Relaxed point defects in ScZr2V3N3 (P4/mmm)

Each is one defect in a periodic cell, named by the atoms that it adds and removes. Nearby atoms may have rearranged, and its site needn't be the most stable one. Unless it was free, the lattice is the bulk crystal's, which may come from another functional.

One interstitial H atom (HN12Sc4V12Zr8), relaxed in r2SCAN with the lattice free:
37
Lattice="6.3793 0 0 6.3793 -6.3856 -0.0038 -9.5689 -0.0073 -11.2887" pbc="T T T"
N -1.612 -4.814 -11.253
N 1.578 -4.815 -11.259
Sc -3.204 -3.221 -11.26
Sc -0.02 -3.221 -11.26
N -4.801 -1.623 -11.256
N -1.612 -1.626 -11.258
Sc -6.399 -0.027 -11.259
Sc -3.204 -0.027 -11.259
Zr -1.612 -4.817 -8.964
Zr 1.578 -4.817 -8.963
N -3.206 -3.221 -9.043
N -0.017 -3.222 -9.043
Zr -4.801 -1.625 -8.962
Zr -1.612 -1.626 -8.952
N -6.397 -0.029 -9.042
N -3.205 -0.029 -9.042
V -0.013 -3.229 -6.954
V 3.169 -3.229 -6.954
V -3.217 -0.025 -6.957
V -0.007 -0.025 -6.957
V -1.612 -1.612 -5.66
V 1.578 -4.814 -5.598
V 4.767 -4.825 -5.595
V 1.578 -1.644 -5.569
V 0.01 -3.235 -4.277
V 3.146 -3.235 -4.278
V -3.215 -0.006 -4.263
V -0.009 -0.006 -4.263
H 4.767 -2.471 -4.106
Zr 4.768 -4.821 -2.273
Zr 7.957 -4.808 -2.279
Zr 1.578 -1.615 -2.281
Zr 4.768 -1.61 -2.256
N 3.172 -3.214 -2.191
N 6.363 -3.214 -2.191
N -0.015 -0.019 -2.181
N 3.171 -0.019 -2.181
